Relaxed point defects in Sr5Pt2Zn5 (Cmcm)

Each is one defect in a periodic cell, named by the atoms that it adds and removes. Nearby atoms may have rearranged, and its site needn't be the most stable one. Unless it was free, the lattice is the bulk crystal's, which may come from another functional.

One Zn vacancy (Pt16Sr40Zn39), relaxed in r2SCAN:
95
Lattice="8.9002 0 0 4.4501 0 8.7786 2.225 -32.6243 0" pbc="T T T"
Zn 6.692 -32.015 1.097
Zn 11.104 -32.015 1.097
Zn 6.684 -29.485 1.097
Zn 11.107 -29.485 1.097
Sr 4.448 -27.307 1.097
Sr 8.899 -27.224 1.097
Zn 8.91 -23.629 1.097
Sr 2.239 -20.914 1.097
Sr 6.67 -20.913 1.097
Pt 4.447 -18.456 1.097
Pt 8.896 -18.45 1.097
Sr 4.448 -15.155 1.097
Sr 8.897 -15.155 1.097
Zn 2.221 -12.878 1.097
Zn 6.666 -12.877 1.097
Zn 2.216 -10.313 1.097
Zn 6.659 -10.312 1.097
Sr 4.445 -7.88 1.097
Sr 8.894 -7.881 1.097
Pt 4.454 -4.469 1.097
Pt 8.905 -4.47 1.097
Sr 2.23 -1.97 1.097
Sr 6.679 -1.978 1.097
Sr 4.449 -30.656 3.289
Sr 8.898 -30.644 3.299
Pt 6.668 -28.136 3.287
Pt 11.127 -28.138 3.288
Sr 6.686 -24.727 3.302
Sr 11.125 -24.728 3.304
Zn 8.912 -22.322 3.298
Zn 8.904 -19.753 3.284
Zn 4.454 -19.747 3.279
Sr 6.678 -17.47 3.292
Sr 11.122 -17.47 3.291
Pt 6.676 -14.183 3.291
Pt 11.125 -14.184 3.292
Sr 4.443 -11.733 3.292
Sr 8.892 -11.731 3.292
Zn 6.667 -8.982 3.292
Zn 11.118 -8.981 3.291
Sr 2.229 -5.39 3.291
Sr 6.679 -5.387 3.294
Zn 4.456 -3.143 3.292
Zn 8.909 -3.143 3.291
Zn 4.465 -0.609 3.295
Zn 8.895 -0.609 3.294
Zn 4.458 -22.29 3.382
Zn 6.675 -32.006 5.486
Zn 11.125 -32.006 5.487
Zn 6.67 -29.471 5.486
Zn 11.12 -29.471 5.488
Sr 8.898 -27.229 5.495
Sr 13.348 -27.229 5.478
Zn 4.458 -23.697 5.492
Zn 8.908 -23.697 5.481
Sr 6.68 -20.884 5.487
Sr 11.131 -20.884 5.486
Pt 4.448 -18.459 5.486
Pt 8.898 -18.459 5.487
Sr 4.447 -15.158 5.486
Sr 8.897 -15.158 5.487
Zn 6.668 -12.88 5.487
Zn 11.118 -12.88 5.486
Zn 6.663 -10.315 5.488
Zn 11.113 -10.315 5.485
Sr 4.445 -7.883 5.487
Sr 8.895 -7.883 5.487
Pt 4.455 -4.469 5.487
Pt 8.905 -4.469 5.486
Sr 6.68 -1.972 5.488
Sr 11.13 -1.972 5.485
Zn 8.908 -22.29 7.591
Sr 8.899 -30.656 7.684
Sr 13.348 -30.644 7.674
Pt 6.677 -28.138 7.686
Pt 11.118 -28.136 7.687
Sr 6.675 -24.728 7.67
Sr 11.136 -24.727 7.671
Zn 13.362 -22.322 7.675
Zn 13.354 -19.753 7.689
Zn 8.904 -19.747 7.695
Sr 6.672 -17.47 7.682
Sr 11.128 -17.47 7.681
Pt 6.675 -14.184 7.682
Pt 11.126 -14.183 7.682
Sr 8.893 -11.733 7.681
Sr 13.342 -11.731 7.682
Zn 6.668 -8.981 7.682
Zn 11.117 -8.982 7.681
Sr 6.679 -5.39 7.682
Sr 11.129 -5.387 7.679
Zn 4.459 -3.143 7.682
Zn 8.906 -3.143 7.681
Zn 4.445 -0.609 7.679
Zn 8.915 -0.609 7.679
